Relaxed structures: amorphous Ta78Hf13Si9 oxide

A learned potential made each cell by melting and quenching, and DFT then relaxed it at 0 K.

A cell of the glass, with its volume free (Hf4O69Si3Ta22), relaxed in r2SCAN+rVV10:
98
Lattice="11.2615 0 0 0 11.2615 0 0 0 11.2615" pbc="T T T"
Ta 1.484 6.898 0.146
O 10.199 1.38 0.202
O 5.59 10.341 0.2
O 6.87 4.828 0.706
O 8.597 10.423 1.138
Ta 2.368 0.195 1.248
Ta 7.009 9.408 1.244
O 1.694 5.169 1.319
O 3.055 9.668 1.315
Ta 2.778 3.619 1.735
O 5.27 8.182 1.712
O 0.684 10.851 1.837
Hf 10.097 0.256 1.871
O 4.143 0.899 1.894
O 1.843 2.006 1.867
O 1.766 7.523 2.039
O 4.558 4.033 2.24
O 6.701 2.45 2.269
Ta 6.545 4.407 2.435
O 7.774 8.058 2.426
Ta 3.655 8.361 2.507
O 6.394 10.522 2.729
Ta 5.698 1.004 2.929
O 9.677 1.965 2.933
O 10.877 5.694 3.054
O 8.348 4.703 3.163
O 6.066 6.109 3.321
Ta 1.507 5.907 3.372
O 2.125 4.174 3.554
O 3.461 6.661 3.647
O 3.651 9.724 3.845
O 9.733 10.833 3.842
Si 9.598 5.326 3.981
Ta 7.253 7.599 4.177
O 7.35 1.06 4.495
O 5.004 1.617 4.528
Ta 9.33 1.206 4.566
O 9.098 6.805 4.599
O 6.026 4.055 4.79
O 5.391 8.186 4.789
Hf 4.868 5.848 5.058
O 1.273 6.425 5.142
O 10.057 4.424 5.226
O 7.997 8.951 5.218
Si 4.245 9.261 5.299
O 0 8.757 5.38
O 10.806 1.715 5.632
Ta 6.493 2.442 5.628
O 6.851 6.335 5.723
O 3.592 4.535 5.884
O 3.049 8.467 6.033
O 8.409 2.551 6.144
Ta 9.653 8.272 6.084
O 4.695 10.52 6.183
O 2.969 1.745 6.274
Ta 1.367 7.734 6.609
Ta 10.287 3.245 6.759
O 0.95 3.665 6.964
O 5.547 1.99 7.129
Ta 2.753 3.42 7.083
O 4.849 6.593 7.052
O 10.785 7.046 7.193
O 9.386 9.699 7.312
Ta 4.039 0.581 7.437
Ta 6.734 6.41 7.695
O 8.504 7.264 7.7
O 7.096 4.616 7.876
O 2.108 6.616 7.907
O 0.973 9.082 7.916
O 10 4.67 8.029
O 2.596 10.95 8.163
O 10.238 2.028 8.282
O 6.637 8.766 8.258
O 3.348 2.165 8.683
O 3.476 4.524 8.712
Hf 3.851 6.624 8.884
Ta 8.475 9.175 8.921
O 5.243 11.238 8.855
Ta 10.043 6.291 9.014
O 5.808 6.211 9.411
O 4.03 8.618 9.4
Ta 1.292 10.159 9.414
O 8.267 11.006 9.444
O 10.967 11.013 9.518
Si 3.89 3.288 9.748
O 9.871 8.205 9.663
Ta 5.546 9.631 9.713
Ta 9.446 1.237 9.777
O 8.544 5.793 9.948
O 8.212 2.641 10.008
O 5.44 3.253 10.024
Hf 7.116 4.29 9.989
O 0.185 6.05 10.31
O 7.27 8.777 10.623
O 2.23 0.182 10.692
O 1.31 8.636 10.658
O 3.124 6.479 10.79
O 3.058 3.349 11.109

A cell of the glass, with its volume free (Hf4O69Si3Ta22), relaxed in r2SCAN+rVV10:
98
Lattice="11.2718 0 0 0 11.2718 0 0 0 11.2718" pbc="T T T"
O 1.189 9.567 0.018
O 4.012 0.891 0.096
O 6.092 2.907 0.191
Ta 2.103 5.071 0.264
O 6.559 11.099 0.531
O 2.828 3.364 0.74
O 9.448 2.675 0.782
Ta 4.982 6.925 0.764
O 3.529 8.559 0.92
Hf 11.265 10.858 1.038
O 1.359 0.976 1.098
O 6.594 5.833 1.148
O 9.392 5.913 1.503
O 8.915 10.081 1.454
O 3.614 5.77 1.617
Ta 3.011 1.607 1.662
Si 7.536 10.881 1.801
Hf 9.767 8.2 1.855
O 1.329 5.141 2.199
O 7.749 1.184 2.299
O 4.956 1.681 2.252
O 5.366 7.948 2.362
O 11.266 9.465 2.5
O 10.507 0.772 2.605
O 7.67 3.739 2.646
O 3.311 10.976 2.573
Ta 9.517 2.261 2.741
Ta 8.033 5.633 2.805
O 8.08 7.679 2.797
Ta 3.739 9.211 2.774
O 11.153 7.123 2.912
O 6.764 10.183 3.041
Ta 6.288 2.378 3.194
O 2.712 2.661 3.233
O 10.781 3.568 3.162
O 2.196 8.398 3.234
Hf 3.001 4.612 3.343
Ta 0.005 5.343 3.711
O 5.099 3.93 3.771
Hf 6.629 8.472 3.976
O 9.302 5.417 4.119
O 6.612 6.157 4.12
Ta 0.522 8.553 4.321
O 8.789 2.162 4.525
O 4.585 8.767 4.54
O 6.275 1.366 4.702
O 1.519 4.866 4.706
O 9.883 9.147 4.651
O 3.878 5.985 4.801
O 0.727 10.228 5.243
Ta 5.558 5.081 5.337
O 11.119 6.856 5.271
O 2.007 8.095 5.68
O 7.22 8.658 5.821
Ta 7.795 1.483 6.051
O 6.647 3.741 6.07
Ta 3.708 7.656 6.091
Ta 10.319 10.211 6.188
O 8.54 11.07 6.206
O 5.812 6.615 6.522
O 10.329 4.516 6.589
O 10.924 0.887 6.822
O 4.165 4.05 6.851
O 8.449 6.636 6.913
Ta 10.361 6.362 7.032
Si 7.129 7.551 6.981
O 6.282 1.408 7.246
O 10.465 8.704 7.224
O 8.818 2.466 7.274
Ta 10.781 2.689 7.321
O 1.351 3.3 7.258
O 4.4 8.973 7.27
O 3.42 6.443 7.502
O 0.926 5.992 7.657
Ta 5.545 3.052 7.777
Ta 2.357 4.85 7.818
O 6.723 8.183 8.403
O 6.515 4.25 8.85
O 10.074 6.275 8.961
Ta 5.096 9.056 9.055
O 4.752 2.214 9.211
O 10.606 2.752 9.199
O 5.533 10.826 9.32
O 2.476 4.605 9.636
O 3.264 8.926 9.67
O 7.626 1.55 9.911
Ta 9.376 1.881 10.39
Ta 5.673 1.032 10.57
O 8.385 4.852 10.609
O 4.872 5.537 10.618
O 10.166 0.271 10.72
O 5.578 8.107 10.696
Ta 6.49 4.546 10.753
Ta 9.96 5.941 10.774
O 2.048 6.954 10.995
Si 2.375 8.558 10.974
O 0.224 4.916 11.133
O 10.046 7.777 11.22

A cell of the glass, with its volume free (Hf3O72Si3Ta24), relaxed in r2SCAN+rVV10:
102
Lattice="11.2524 0 0 0 11.2524 0 0 0 11.2524" pbc="T T T"
O 3.924 0.517 0.044
O 0.164 7.863 0.075
O 6.511 10.314 0.242
O 1.233 1.779 0.55
Ta 0.42 3.686 0.615
O 7.76 5.824 0.663
Ta 5.173 9.11 0.667
O 0.982 5.718 1.008
Ta 10.81 9.41 1.038
Ta 3.18 1.907 1.171
Ta 5.965 6.014 1.303
O 9.141 8.414 1.318
O 1.409 9.687 1.5
O 2.161 3.69 1.674
O 3.957 6.467 1.737
O 6.441 7.993 2.043
O 3.999 9.521 2.096
Ta 2.426 5.612 2.252
O 4.465 2.721 2.361
O 10.751 3.785 2.369
O 2.741 0.527 2.505
Si 2.559 10.18 2.512
O 10.389 10.661 2.534
Ta 8.178 8.367 2.899
O 6.004 5.133 2.974
O 1.547 6.879 3.393
O 9.226 1.511 3.552
O 8.121 10.117 3.584
O 10.339 8.341 3.67
Si 9.428 11.153 3.748
O 2.986 4.735 3.833
Ta 10.208 3.106 4.005
O 8.094 6.889 3.978
O 2.117 9.541 3.98
O 0.614 1.929 4.13
Ta 4.503 3.578 4.067
O 8.76 4.22 4.342
Ta 0.692 8.109 4.461
O 6.344 3.138 4.579
Hf 7.093 5.35 4.84
O 3.509 2.436 5.082
O 9.928 10.926 5.311
O 7.276 0.647 5.408
O 0.195 4.001 5.394
O 4.973 5.137 5.358
O 3.96 8.208 5.495
O 4.708 10.89 5.635
O 2.216 0.327 5.729
Ta 1.602 2.092 5.685
O 0.216 6.866 5.9
Ta 3.098 9.962 5.976
Ta 7.344 2.627 6.133
O 6.517 6.865 6.188
O 1.115 9.113 6.176
O 9.223 2.218 6.256
Ta 4.538 6.709 6.412
O 7.459 4.418 6.624
O 2.719 6.096 6.628
Ta 1.065 5.178 6.676
Ta 6.243 11.164 6.729
O 0.301 1.382 6.883
O 6.629 9.348 6.899
Ta 9.882 0.547 7.044
O 2.102 3.517 7.068
O 9.312 7.932 7.073
O 6.177 1.867 7.349
Ta 11.062 8.487 7.506
Hf 7.497 7.789 7.808
O 3.297 9.933 7.802
O 8.1 0.051 7.927
O 10.685 10.251 8.017
O 4.848 7.21 8.241
O 0.35 5.344 8.316
O 3.6 1.439 8.609
O 3.973 4.671 8.734
O 0.819 7.786 8.831
O 9.925 1.474 8.931
O 5.643 10.969 8.867
O 1.173 2.18 9.129
Ta 2.792 3.1 9.098
O 7.231 6.199 9.08
O 7.813 9.032 9.413
Ta 3.55 10.972 9.526
O 8.427 3.692 9.633
O 9.815 6.776 9.552
Ta 7.294 10.784 9.716
Ta 4.342 6.159 9.813
O 1.746 10.83 9.84
Si 9.027 2.264 10.055
Hf 0.265 0.85 10.21
Ta 8.578 5.532 10.204
O 2.628 6.582 10.247
O 1.416 4.317 10.312
Ta 0.507 6.32 10.254
O 4.077 9.304 10.441
O 7.903 1.198 10.499
O 3.535 2.917 10.81
O 10.347 10.554 10.949
O 10.367 4.976 11.014
O 5.509 7.395 11.063
O 10.221 2.393 11.179
O 5.196 4.984 11.188

A cell of the glass, with its volume free (Hf4O69Si3Ta22), relaxed in r2SCAN+rVV10:
98
Lattice="11.5164 0 0 0 11.5164 0 0 0 11.5164" pbc="T T T"
Ta 0.504 1.405 0.206
Hf 8.333 4.74 0.306
O 2.15 0.631 0.647
O 9.997 5.729 0.627
O 10.234 1.14 0.936
O 7.664 2.852 0.947
Si 6.411 1.757 1.124
O 1.443 7.633 1.154
Ta 2.229 5.967 1.515
O 10.424 8.356 1.491
O 7.398 0.586 1.754
O 0.793 10.131 1.793
Si 0.421 8.611 2.009
O 7.631 5.313 2.141
O 5.248 2.147 2.163
Ta 8.957 1.561 2.293
O 1.015 4.79 2.272
O 0.92 1.772 2.515
O 10.117 3.271 2.523
Hf 2.088 11.445 2.534
O 3.667 5.998 2.611
O 3.597 10.14 2.962
Ta 0.253 3.348 3.311
O 0.551 8.032 3.507
O 7.884 2.682 3.621
O 9.724 0.591 3.685
Ta 7.226 4.404 3.697
O 5.371 4.136 3.832
O 3.211 0.925 3.983
Ta 4.575 2.25 4.073
O 2.957 3.602 4.092
O 0.929 11.08 4.249
O 5.684 0.638 4.395
Ta 4.483 10.72 4.51
Ta 3.716 5.304 4.597
O 5.357 6.531 4.595
O 0.003 4.691 4.724
O 9.937 6.79 4.727
O 2.139 6.274 4.788
O 5.738 9.347 4.914
Ta 0.267 6.869 4.97
Ta 11.014 0.193 5.085
O 11.375 2.258 5.098
O 7.799 5.069 5.296
O 10.039 10.131 5.501
O 4.772 2.63 5.89
Ta 5.882 7.716 5.884
O 3.546 10.546 6.118
O 7.698 7.695 6.158
O 0.377 8.187 6.292
Hf 9.04 6.199 6.43
O 3.978 5.178 6.481
Ta 11.417 3.734 6.557
O 2.433 1.51 6.917
O 1.657 4.002 6.881
O 11.187 5.817 6.853
O 4.217 8.198 6.853
O 0.018 11.382 7.019
O 9.472 4.021 7.181
Ta 10.518 9.538 7.295
Hf 3.532 3.187 7.393
O 5.832 6.578 7.663
O 9.877 7.727 7.695
O 11.335 2.299 7.793
O 2.057 6.923 7.988
Ta 3.736 9.943 7.976
Ta 1.217 0.983 8.214
O 8.167 5.746 8.307
Ta 3.948 6.701 8.347
Ta 0.239 7.105 8.347
O 9.05 10.189 8.28
O 5.15 11.031 8.48
O 4.837 2.216 8.641
O 0.336 9.074 8.563
O 2.29 10.894 8.617
O 7.539 2.104 8.687
Ta 8.415 3.794 8.827
O 3.367 4.821 8.9
O 2.183 2.529 9.164
O 0.5 5.189 9.217
O 3.711 8.465 9.191
O 7.134 8.482 9.173
Ta 6.084 1.037 9.365
Ta 6.814 6.615 9.464
Si 8.112 9.76 9.56
O 7.296 11.094 9.917
O 0.33 0.747 10.017
Ta 1.83 4.211 9.977
O 5.033 6.494 10.001
O 7.064 4.591 10.102
O 11.093 7.291 10.186
O 9.481 3.713 10.28
O 9.043 9.167 10.74
O 7.958 6.74 11.098
O 5.773 1.453 11.182
O 0.847 3.196 11.368
O 2.687 5.206 11.414
Ta 9.791 7.517 11.458
